Relaxed structures from a DFT study of F at the asymmetric 104° grain boundary (2 -3 5)/(-1 0 -1) in MnP-type NiSi

They can include metastable forms and reference structures, such as a clean host or a free molecule. Learned potentials proposed many of the starting structures, and made any amorphous part.

A form of the boundary (F8Ni160Si160), relaxed in r2SCAN:
328
Lattice="8.2657 0 0.0089 -1.4951 15.2944 -0.005 -1.8218 7.3227 30.9068" pbc="T T T"
Si 2.774 13.967 0.036
Si 3.804 9.481 0.306
Ni 6.945 11.541 0.336
Ni 2.867 11.598 0.379
Si -0.266 15.288 0.506
Ni 0.705 13.196 0.618
Ni 4.879 13.265 0.653
Si 1.882 3.713 0.836
Si 0.906 8.21 0.811
Ni 0.955 5.826 0.912
Ni 5.037 5.787 0.87
Si 0.811 10.829 0.89
Ni 7.123 7.425 1.267
Ni 3.021 7.48 1.284
Si 7.332 2.399 1.371
Si 7.146 5.047 1.395
Si 6.218 9.544 1.375
Ni 1.779 15.258 1.716
Ni 5.957 15.33 1.738
Si -1.327 13.232 1.835
Ni 5.28 1.642 1.904
Si 4.3 3.748 1.882
Ni 1.188 1.701 1.959
Si 4.109 11.931 2.387
Si 3.896 14.579 2.363
Si 5.112 7.448 2.453
Ni 0.015 9.509 2.591
Ni 4.201 9.551 2.606
Ni 2.052 11.156 2.926
Ni 6.223 11.204 2.926
Si 1.112 13.26 2.892
Si 2.164 6.186 2.957
Si 3.256 1.699 3.096
Ni 6.345 3.718 3.085
Ni 2.254 3.805 3.084
Si 2.155 8.812 3.156
Ni 0.112 5.378 3.391
Ni 4.295 5.451 3.386
Si 0.184 2.995 3.634
Si -0.73 7.526 3.583
Si -1.044 15.606 3.688
Si 0.02 11.179 4.144
Ni 3.159 13.24 4.12
Ni -0.936 13.287 4.087
Si 5.714 1.677 4.162
Ni 5.159 14.874 4.343
Ni 1.082 14.943 4.422
Si 6.323 5.396 4.578
Ni 5.519 7.563 4.722
Si 5.438 9.919 4.682
Si 5.275 12.517 4.684
Ni 1.334 7.479 4.802
Si 3.465 4.078 5.087
Si 3.454 6.769 5.141
Ni -0.728 9.164 5.212
Si 2.412 11.201 5.248
Ni 3.698 1.765 5.282
Ni 3.399 9.097 5.306
Ni 7.747 1.644 5.415
Ni 1.338 3.45 5.574
Ni 5.631 3.372 5.671
Si 0.338 5.5 5.664
Si 3.123 14.895 5.727
Si 0.153 16.502 5.757
Si 0.458 13.402 6.006
Ni 0.352 11.195 6.433
Ni 4.471 11.166 6.395
Si 1.399 9.144 6.533
Ni 6.588 12.806 6.601
Si 5.634 14.902 6.597
Ni 2.368 5.477 6.703
Ni 6.651 5.539 6.832
Ni 2.627 12.876 6.781
Si -0.572 3.336 6.918
Si 6.784 7.874 6.926
Si 4.869 1.745 7.148
Ni 4.654 7.245 7.071
Si 6.532 10.427 7.083
Si 4.473 4.969 7.171
Ni 0.627 7.135 7.215
F 0.12 16.16 7.473
Si 3.969 9.359 7.865
Ni 3.804 15.005 7.966
F 2.792 2.922 8.137
Si 4.716 12.693 8.05
Ni 5.779 3.524 8.163
Si -1.506 16.195 8.204
Si 1.535 3.939 8.287
Si 2.92 6.821 8.431
F 0.794 14.26 8.507
Si 1.036 10.919 8.578
Ni 6.043 8.916 8.897
Ni -1.015 11.673 8.933
Ni 6.073 14.195 8.855
Ni 1.953 8.851 8.961
Ni 3.16 11.4 8.977
Si 2.248 13.688 8.988
Si 7.149 5.052 9.102
Si -0.174 7.951 9.131
Ni -0.332 2.82 9.199
Ni 4.935 5.756 9.278
Ni 0.97 5.895 9.323
Si 4.41 16.882 9.369
F 1.353 16.432 9.576
Ni 5.235 12.474 10.421
Ni 2.95 15.514 10.394
Ni 4.116 9.592 10.455
Ni 0.068 9.777 10.462
Ni 1.159 12.32 10.482
Si -0.853 13.455 10.52
Ni -1.531 15.881 10.527
Ni 5.753 3.66 10.593
Si 6.209 10.475 10.646
Ni 1.491 3.804 10.687
Si 3.648 4.521 10.732
Ni 2.906 6.73 10.683
Ni 7.053 6.652 10.671
Si 5.023 7.557 10.729
Si 0.42 16.922 10.82
Si 4.85 14.686 11.065
Si 2.064 8.808 11.284
Si 3.257 11.645 11.257
Si 0.804 5.84 11.544
Si -2.081 18.01 11.479
Si 2.174 13.961 11.842
Si 3.66 17.16 11.932
Si -0.278 8.107 12.147
Si 6.63 5.011 12.185
Si 0.952 10.954 12.204
Si -0.535 15.33 12.548
Si 6.266 12.248 12.554
Si 2.455 3.19 12.714
Si 5.033 9.249 12.666
Ni 0.124 13.155 12.709
Ni 1.594 16.243 12.698
Si 3.827 6.259 12.767
Ni 4.225 13.173 12.75
Ni 5.64 16.213 12.811
Ni 4.55 4.069 12.88
Ni 5.927 7.17 12.941
Ni -1.129 10.128 12.865
Ni 0.381 4.115 13.007
Ni 1.774 7.248 12.994
Ni 2.983 10.084 12.961
Ni -1.845 14.055 14.115
Ni 2.23 14.091 14.143
Ni -0.441 17.139 14.183
Ni 3.636 17.163 14.218
Ni 2.506 4.996 14.319
Ni 5.123 11.002 14.26
Si 4.356 14.979 14.337
Ni 6.567 4.994 14.407
Ni 3.871 8.022 14.37
Ni -0.323 8.065 14.431
Ni 0.934 11.014 14.404
Si 3.051 11.938 14.396
Si 5.755 18.061 14.399
Si 0.443 5.899 14.565
Si 1.807 8.9 14.649
Si 0.187 13.189 14.976
Si 1.562 16.239 14.985
Si 4.506 4.034 15.149
Si 5.886 7.133 15.211
Si -1.123 10.157 15.154
Si -0.937 15.484 15.7
Si 6.071 12.46 15.757
Si 0.443 18.583 15.762
Si 3.387 6.378 15.926
Si 4.762 9.428 15.935
Si 3.142 13.717 16.262
Si 4.506 16.718 16.346
Si -0.806 4.556 16.512
Si 1.898 10.679 16.515
Ni 4.015 11.603 16.507
Ni 1.078 14.595 16.541
Ni 5.272 14.552 16.48
Ni -1.618 17.623 16.504
Si 0.593 7.638 16.574
Ni 2.442 17.621 16.592
Ni 1.312 5.454 16.693
Ni 5.39 5.478 16.728
Ni -0.174 11.616 16.651
Ni 2.719 8.526 16.767
Ni 6.793 8.562 16.796
Ni 1.965 12.533 17.95
Ni 3.175 15.369 17.917
Ni 4.567 18.502 17.903
Ni 6.078 12.489 18.045
Ni -0.978 15.447 17.97
Ni 0.399 18.548 18.03
Ni -0.692 6.404 18.1
Si 1.122 16.358 18.144
Ni 3.355 6.375 18.212
Ni 0.724 9.444 18.161
Ni 4.825 9.462 18.202
Si -0.084 13.368 18.244
Si 2.494 19.427 18.196
Si 5.484 7.287 18.362
Si -1.317 10.369 18.357
Si 3.996 11.663 18.707
Si -1.681 17.606 18.726
Si 5.227 14.51 18.764
Si 1.288 5.457 18.978
Si 2.774 8.656 19.069
Si 7.029 4.607 19.432
Si 4.145 16.777 19.367
Si 2.884 13.809 19.627
Si 1.692 10.972 19.654
Si 0.099 7.931 19.846
Si 4.529 5.695 20.09
Si -0.074 15.06 20.181
Ni 2.042 15.887 20.228
Ni -2.104 15.965 20.239
Si 1.301 18.096 20.179
Ni 3.458 18.813 20.224
Si -1.26 12.142 20.265
Ni -0.804 18.957 20.318
Ni 6.48 6.736 20.384
Si 5.802 9.162 20.39
Ni 3.79 10.297 20.429
Ni 4.88 12.84 20.449
Ni 1.998 7.103 20.517
Ni -0.287 10.143 20.489
Ni 0.833 13.025 20.455
F 3.596 6.185 21.335
Si 0.539 5.735 21.542
Ni 3.978 16.722 21.588
Ni 0.013 16.861 21.633
Ni 5.281 19.797 21.712
Si 5.123 14.667 21.779
Si -2.2 17.565 21.808
Si 2.701 8.929 21.923
Ni 1.789 11.217 21.934
Ni 2.995 13.766 21.949
Ni 5.964 10.944 21.978
Ni -1.095 13.701 22.014
Ni -1.125 8.422 22.055
Si 3.913 11.699 22.333
F 4.155 8.357 22.404
Si 2.029 15.796 22.48
Si 3.414 18.679 22.624
Si 6.455 6.422 22.706
Ni -0.83 19.093 22.748
F 2.156 19.695 22.774
Ni 1.145 7.612 22.945
Si 0.233 9.924 22.86
Si 0.98 13.258 23.046
F 4.829 6.457 23.438
Ni 4.321 15.482 23.695
Si 0.476 17.648 23.739
Si -1.583 12.19 23.827
Ni 0.294 15.372 23.84
Si 0.08 20.872 23.762
Si -1.835 14.743 23.985
Si 5.52 19.281 23.993
Ni 2.322 9.742 24.13
Ni -1.702 17.078 24.079
Ni 2.581 17.14 24.208
Si -0.686 7.715 24.313
Ni -1.639 9.811 24.31
Si 3.55 13.473 24.378
Ni 4.597 11.422 24.477
Ni 0.478 11.451 24.516
Si 4.491 9.215 24.905
Si 4.796 6.115 25.154
Si 1.826 7.722 25.184
Si 4.61 17.117 25.247
Ni -0.682 19.246 25.239
Ni 3.61 19.167 25.336
Ni -2.798 20.973 25.496
Ni 1.549 13.52 25.604
Ni 1.251 20.852 25.629
Si 2.537 11.416 25.663
Ni 5.677 13.453 25.698
Si 1.494 15.848 25.77
Si 1.483 18.539 25.824
Ni 3.614 15.138 26.108
Si -0.327 10.101 26.227
Si -0.49 12.699 26.228
Ni -0.57 15.054 26.188
Si -1.374 17.221 26.333
Ni 3.867 7.674 26.489
Ni -0.211 7.743 26.567
Si -0.765 20.94 26.748
Ni 5.884 9.33 26.824
Ni 1.79 9.377 26.791
Si 4.929 11.438 26.767
Si 5.993 7.011 27.223
Si 5.679 15.091 27.327
Si 4.765 19.622 27.276
Ni 0.654 17.167 27.525
Ni 4.836 17.239 27.52
Si 2.794 13.805 27.755
Ni 2.695 18.812 27.826
Ni -1.396 18.899 27.826
Si 1.693 20.918 27.814
Si 3.837 9.357 28.019
Ni -1.274 11.413 27.984
Ni 2.897 11.461 27.984
Si 2.784 16.432 27.954
Ni 0.748 13.066 28.305
Ni 4.934 13.108 28.32
Si 1.052 8.038 28.548
Si 0.839 10.686 28.524
Si -0.163 15.169 28.457
Si 0.649 18.869 29.029
Ni 3.761 20.916 28.952
Ni -0.332 20.975 29.007
Si 6.276 9.385 29.075
Ni -1.008 7.287 29.172
Ni 3.169 7.36 29.195
Si -1.269 13.073 29.536
Si -2.198 17.57 29.516
Si -2.383 20.218 29.54
Ni 1.928 15.138 29.626
Ni -2.174 15.192 29.643
Si 4.138 11.788 30.021
Ni -0.088 16.83 30.04
Ni 3.994 16.791 29.999
Si 4.043 14.407 30.099
Si 3.066 18.904 30.075
Ni 0.069 9.352 30.258
Ni 4.243 9.421 30.293
Si 5.214 7.329 30.404
Ni 2.082 11.019 30.532
Ni -1.996 11.076 30.575
Si 1.145 13.136 30.604
Si 2.175 8.65 30.874

The guest in the perfect crystal (FNi72Si72), relaxed in r2SCAN:
145
Lattice="12.5625 0 0 3.4663 12.0748 0 0.1865 -5.8063 11.2966" pbc="T T T"
Si 12.649 1.288 0.366
Si 2.742 3.281 0.353
Si 5.425 5.282 0.364
Si 8.114 7.303 0.362
Si 10.771 9.323 0.353
Si 13.414 11.328 0.367
Ni 1.581 -0.345 1.046
Si 5.418 -0.287 0.988
Si 8.11 1.715 1.003
Si 10.791 3.734 1
Si 13.464 5.767 0.989
Si 3.57 7.721 0.999
Ni 14.575 9.445 1.05
Si 6.279 9.766 0.993
Ni 7.69 -0.543 1.149
Ni 13.076 3.512 1.149
Ni 3.175 5.467 1.146
Ni 5.881 7.478 1.136
Ni 8.553 9.52 1.145
Ni 4.068 1.505 1.192
Ni 10.401 1.461 1.157
Ni 6.755 3.519 1.207
Ni 9.439 5.539 1.206
Ni 12.111 7.561 1.192
F 3.584 10.511 2.068
Ni 3.693 -0.8 2.572
Ni 9.838 -0.722 2.647
Ni 6.366 1.235 2.565
Ni 12.655 1.398 2.646
Ni 2.733 3.287 2.625
Ni 9.047 3.262 2.565
Ni 5.412 5.27 2.626
Ni 11.739 5.277 2.563
Ni 8.13 7.315 2.626
Ni 14.432 7.288 2.573
Ni 10.767 9.337 2.627
Ni 4.734 8.999 2.709
Si 2.357 1.02 2.787
Si 5.013 3.02 2.773
Si 7.699 5.059 2.773
Si 10.399 7.071 2.777
Si 13.048 9.071 2.79
Si 11.953 -0.6 3.222
Si 7.658 -0.515 3.428
Si 10.342 1.54 3.416
Si 13.06 3.552 3.426
Si 3.174 5.505 3.408
Si 8.516 9.532 3.411
Si 5.952 7.384 3.47
Si 5.211 -0.011 4.127
Si 7.871 2.025 4.126
Si 10.562 4.05 4.122
Si 13.254 6.046 4.121
Si 2.579 -2.026 4.178
Si 3.355 8.024 4.172
Si 3.362 2.484 4.747
Si 10.507 -1.612 4.833
Si 13.326 0.508 4.832
Si 6.035 4.459 4.759
Si 8.733 6.493 4.764
Si 11.366 8.515 4.754
Ni 3.005 0.214 4.928
Ni 5.634 2.203 4.913
Ni 8.316 4.236 4.908
Ni 11.012 6.251 4.914
Ni 13.646 8.229 4.929
Ni 6.541 -1.768 4.986
Ni 12.856 -1.798 4.96
Ni 9.2 0.259 4.978
Ni 11.889 2.281 4.972
Ni 14.578 4.285 4.975
Ni 4.673 6.241 4.995
Ni 7.4 8.294 5.002
Ni 11.517 -0.028 6.345
Ni 1.657 2.012 6.346
Ni 4.308 3.987 6.332
Ni 6.977 6.007 6.324
Ni 9.662 8.026 6.344
Ni 2.548 -1.987 6.416
Ni 8.823 -2.05 6.36
Ni 5.213 0.013 6.401
Ni 7.878 2.028 6.391
Ni 10.551 4.048 6.384
Ni 13.226 6.058 6.392
Ni 15.888 8.065 6.412
Si 10.165 1.777 6.54
Si 12.835 3.8 6.532
Si 2.945 5.796 6.544
Si 5.618 7.816 6.526
Si 4.835 -2.25 6.567
Si 7.49 -0.235 6.558
Si 12.855 -1.794 7.208
Si 2.977 0.227 7.19
Si 5.637 2.229 7.179
Si 8.309 4.242 7.169
Si 10.986 6.257 7.178
Si 13.642 8.263 7.195
Si 7.689 -3.288 7.916
Si 10.357 -1.267 7.904
Si 13.038 0.748 7.882
Si 3.163 2.758 7.903
Si 5.82 4.766 7.882
Si 8.493 6.784 7.876
Si 3.163 -2.813 8.527
Si 5.836 -0.806 8.533
Si 8.504 1.208 8.523
Si 11.165 3.222 8.507
Si 13.842 5.233 8.514
Si 3.953 7.245 8.522
Ni 13.454 2.961 8.637
Ni 3.57 4.976 8.638
Ni 6.247 6.989 8.632
Ni 5.45 -3.075 8.684
Ni 11.686 -3.032 8.744
Ni 8.119 -1.058 8.688
Ni 1.81 -1.009 8.737
Ni 4.484 0.992 8.745
Ni 10.788 0.952 8.67
Ni 7.15 3.007 8.732
Ni 9.812 5.022 8.727
Ni 12.486 7.029 8.746
Ni 1.419 -3.287 10.074
Ni 4.11 -1.295 10.097
Ni 6.786 0.713 10.105
Ni 13.024 0.753 10.141
Ni 9.449 2.73 10.091
Ni 5.804 4.769 10.146
Ni 12.102 4.758 10.074
Ni 8.486 6.799 10.136
Ni 14.777 6.77 10.093
Ni 7.679 -3.266 10.172
Ni 10.356 -1.251 10.167
Ni 3.155 2.774 10.157
Si 9.96 -3.514 10.326
Si 12.636 -1.501 10.316
Si 2.755 0.505 10.317
Si 5.434 2.507 10.321
Si 8.095 4.529 10.31
Si 10.757 6.547 10.315
Si 2.807 -4.998 10.847
Si 13.368 2.956 10.849
Si 5.43 -3.06 10.946
Si 10.782 0.969 10.936
Si 3.544 5.012 10.854
Si 8.113 -1.051 10.952

The guest in the perfect crystal (FNi72Si72), relaxed in r2SCAN:
145
Lattice="12.5625 0 0 3.4663 12.0748 0 0.1865 -5.8063 11.2966" pbc="T T T"
Si 13.459 11.331 0.332
Si 12.655 1.267 0.367
Si 2.749 3.281 0.373
Si 5.437 5.299 0.389
Si 8.109 7.306 0.378
Si 10.778 9.311 0.353
Si 5.446 -0.281 0.972
Si 8.123 1.728 1.01
Si 10.785 3.727 0.989
Si 13.464 5.725 1.01
Si 3.592 7.757 1.008
Si 6.257 9.782 0.987
Ni 7.733 -0.544 1.116
Ni 13.069 3.475 1.146
Ni 8.538 9.523 1.138
Ni 1.456 -0.48 1.19
Ni 4.079 1.516 1.204
Ni 10.407 1.465 1.164
Ni 6.765 3.529 1.225
Ni 3.192 5.488 1.17
Ni 9.435 5.533 1.214
Ni 5.871 7.516 1.165
Ni 12.084 7.518 1.198
Ni 14.806 9.567 1.198
Ni 6.342 1.265 2.544
Ni 3.745 -0.762 2.557
Ni 9.957 -0.717 2.576
Ni 12.64 1.283 2.63
Ni 2.736 3.291 2.637
Ni 9.07 3.257 2.58
Ni 11.719 5.233 2.568
Ni 5.435 5.31 2.647
Ni 14.428 7.236 2.565
Ni 8.106 7.318 2.641
Si 13.068 9.015 2.639
Ni 4.554 9.269 2.567
Ni 10.768 9.33 2.612
Si 12.322 -0.973 2.713
Si 2.366 1.025 2.794
Si 5.011 3.059 2.789
Si 7.716 5.055 2.797
Si 10.382 7.049 2.783
Si 7.629 -0.477 3.339
Si 10.37 1.462 3.444
Si 13.059 3.475 3.416
Si 3.192 5.502 3.437
Si 5.868 7.515 3.435
Si 8.553 9.537 3.398
Si 2.688 -2.032 4.119
Si 5.213 0.022 4.14
Si 7.835 2.07 4.111
Si 10.577 4.009 4.146
Si 13.246 5.967 4.112
Si 3.353 8.039 4.142
Si 9.779 -1.73 4.565
Si 13.285 0.456 4.758
Si 3.352 2.47 4.767
Si 6.045 4.486 4.778
Si 8.739 6.493 4.771
Si 11.316 8.486 4.755
Ni 0.653 -1.866 4.864
Ni 2.992 0.201 4.922
Ni 5.625 2.23 4.925
Ni 8.331 4.238 4.924
Ni 11.021 6.238 4.923
Ni 13.565 8.103 4.884
Ni 6.565 -1.735 4.971
Ni 9.026 0.304 4.967
Ni 11.9 2.249 4.979
Ni 14.568 4.262 4.985
Ni 4.697 6.284 4.988
Ni 7.405 8.299 4.983
F 11.281 -1.46 5.147
Ni 4.302 4.002 6.343
Ni 6.996 6.021 6.341
Ni 2.646 -1.995 6.427
Ni 8.731 -2.037 6.444
Ni 5.193 0.015 6.41
Ni 1.64 1.986 6.357
Ni 7.868 2.051 6.406
Ni 10.56 4.048 6.403
Ni 13.231 6.025 6.403
Ni 9.676 8.023 6.359
Ni 3.367 8.078 6.397
Ni 11.681 0.137 6.495
Si 10.156 1.775 6.531
Si 2.955 5.812 6.548
Si 5.654 7.83 6.545
Si 4.885 -2.255 6.586
Si 7.447 -0.198 6.627
Si 12.84 3.774 6.562
Si 13.666 8.277 7.149
Si 12.97 -1.764 7.196
Si 2.971 0.23 7.195
Si 5.626 2.238 7.188
Si 8.316 4.253 7.185
Si 11.004 6.253 7.196
Si 10.368 -1.221 7.885
Si 3.148 2.77 7.913
Si 5.819 4.784 7.89
Si 8.5 6.788 7.903
Si 7.687 -3.315 7.965
Si 13.109 0.774 7.988
Si 8.5 1.22 8.546
Si 11.179 3.223 8.526
Si 13.863 5.237 8.524
Si 3.963 7.26 8.514
Si 3.188 -2.82 8.553
Si 5.819 -0.803 8.562
Ni 5.464 -3.076 8.717
Ni 11.708 -3.009 8.717
Ni 8.102 -1.048 8.717
Ni 10.77 0.974 8.707
Ni 7.145 3.017 8.738
Ni 13.473 2.979 8.703
Ni 3.582 4.987 8.679
Ni 9.825 5.023 8.744
Ni 6.248 6.994 8.676
Ni 1.859 -1.011 8.791
Ni 4.476 1.006 8.758
Ni 12.52 7.035 8.751
Ni 1.436 -3.299 10.099
Ni 4.117 -1.283 10.133
Ni 6.778 0.728 10.121
Ni 9.45 2.737 10.102
Ni 12.128 4.743 10.099
Ni 14.81 6.766 10.097
Ni 7.692 -3.258 10.198
Ni 10.358 -1.256 10.155
Ni 13.04 0.771 10.209
Ni 3.151 2.787 10.178
Ni 5.818 4.794 10.155
Ni 8.484 6.808 10.158
Si 9.986 -3.515 10.316
Si 12.64 -1.502 10.314
Si 5.433 2.529 10.324
Si 8.097 4.538 10.31
Si 10.774 6.549 10.304
Si 2.769 0.522 10.352
Si 2.776 -5.052 10.927
Si 10.765 0.959 10.945
Si 3.584 5.01 10.942
Si 5.442 -3.05 10.972
Si 8.11 -1.039 10.966
Si 13.46 2.983 10.958

The guest in the perfect crystal (FNi72Si72), relaxed in r2SCAN:
145
Lattice="12.5625 0 0 3.4663 12.0748 0 0.1865 -5.8063 11.2966" pbc="T T T"
Si 10.782 9.318 0.333
Si 13.435 11.328 0.324
Si 12.652 1.252 0.379
Si 2.754 3.261 0.357
Si 5.428 5.288 0.367
Si 8.107 7.299 0.357
Si 5.481 -0.281 0.925
Si 3.517 7.7 0.9
Si 8.119 1.725 0.992
Si 10.787 3.729 0.999
Si 13.443 5.739 0.984
Si 6.251 9.792 0.988
Ni 7.74 -0.54 1.119
Ni 10.4 1.461 1.147
Ni 13.071 3.475 1.15
Ni 3.161 5.466 1.133
Ni 5.86 7.497 1.118
Ni 8.544 9.515 1.106
Ni 14.706 9.543 1.139
Ni 1.406 -0.512 1.203
Ni 4.096 1.522 1.184
Ni 6.76 3.518 1.208
Ni 9.433 5.535 1.205
Ni 12.097 7.548 1.188
Ni 4.353 9.121 2.316
Ni 3.88 -0.688 2.514
Ni 6.367 1.232 2.549
Ni 14.396 7.258 2.541
Ni 9.911 -0.729 2.589
Ni 12.638 1.249 2.639
Ni 9.06 3.245 2.568
Ni 2.728 3.284 2.621
Ni 5.407 5.277 2.62
Ni 11.734 5.253 2.569
Ni 8.098 7.3 2.618
Ni 10.803 9.333 2.604
Si 12.168 -1.036 2.736
Si 2.371 0.994 2.786
Si 5.013 3.028 2.779
Si 7.696 5.039 2.778
Si 10.389 7.056 2.774
Si 13.064 9.063 2.77
Si 8.632 9.445 3.346
Si 7.701 -0.521 3.389
Si 10.388 1.473 3.409
Si 13.059 3.481 3.415
Si 3.165 5.505 3.401
Si 5.852 7.431 3.384
F 5.291 10.022 3.823
Si 7.875 2.018 4.116
Si 10.568 4.017 4.124
Si 13.243 6.043 4.122
Si 3.338 8.03 4.099
Si 5.287 0.046 4.165
Si 3.298 -1.741 4.453
Si 10.472 -1.53 4.734
Si 13.242 0.426 4.796
Si 3.363 2.544 4.752
Si 6.032 4.495 4.756
Si 8.735 6.467 4.751
Si 11.397 8.507 4.751
Ni 5.641 2.235 4.923
Ni 8.313 4.22 4.907
Ni 11.008 6.239 4.906
Ni 13.669 8.261 4.911
Ni 6.577 -1.767 4.977
Ni 12.601 -1.824 4.958
Ni 3.003 0.34 5.004
Ni 9.186 0.266 4.967
Ni 11.895 2.246 4.964
Ni 14.558 4.296 4.973
Ni 4.675 6.285 4.97
Ni 7.402 8.258 4.988
Ni 8.845 -2.038 6.347
Ni 4.309 4.015 6.339
Ni 6.979 6.025 6.326
Ni 9.69 8.007 6.334
Ni 5.215 0.013 6.426
Ni 11.498 -0.012 6.361
Ni 1.626 2.014 6.353
Ni 7.871 2.028 6.388
Ni 10.547 4.04 6.382
Ni 13.236 6.062 6.389
Ni 15.911 8.07 6.383
Si 10.153 1.78 6.541
Si 12.826 3.798 6.532
Si 2.956 5.813 6.543
Si 5.637 7.851 6.543
Si 4.922 -2.278 6.64
Ni 2.662 -1.941 6.555
Si 7.496 -0.237 6.57
Si 12.874 -1.804 7.175
Si 5.631 2.248 7.183
Si 8.302 4.248 7.166
Si 10.998 6.247 7.175
Si 13.666 8.275 7.177
Si 2.944 0.28 7.251
Si 7.713 -3.283 7.909
Si 10.37 -1.275 7.904
Si 13.014 0.754 7.892
Si 3.149 2.788 7.889
Si 5.821 4.79 7.887
Si 8.493 6.789 7.882
Si 8.489 1.212 8.521
Si 11.164 3.22 8.51
Si 13.86 5.235 8.517
Si 3.964 7.254 8.506
Si 3.192 -2.835 8.6
Si 5.843 -0.8 8.564
Ni 5.488 -3.09 8.717
Ni 11.701 -3.03 8.743
Ni 8.127 -1.058 8.69
Ni 10.772 0.952 8.673
Ni 7.144 3.017 8.728
Ni 13.451 2.969 8.653
Ni 3.58 4.991 8.676
Ni 9.812 5.024 8.723
Ni 6.243 6.989 8.679
Ni 12.506 7.032 8.733
Ni 1.791 -1.025 8.754
Ni 4.491 1.014 8.751
Ni 1.423 -3.318 10.106
Ni 4.11 -1.287 10.115
Ni 6.779 0.73 10.109
Ni 13.01 0.752 10.148
Ni 9.445 2.731 10.086
Ni 3.121 2.778 10.137
Ni 5.807 4.799 10.149
Ni 12.111 4.751 10.064
Ni 8.475 6.803 10.142
Ni 14.806 6.765 10.095
Ni 7.7 -3.259 10.165
Ni 10.352 -1.254 10.166
Si 9.98 -3.52 10.315
Si 12.632 -1.516 10.32
Si 2.733 0.498 10.286
Si 5.423 2.541 10.308
Si 8.085 4.535 10.297
Si 10.767 6.554 10.29
Si 2.759 -5.076 10.947
Si 8.107 -1.044 10.95
Si 10.772 0.964 10.934
Si 13.417 2.971 10.895
Si 3.554 4.983 10.936
Si 5.447 -3.053 10.954
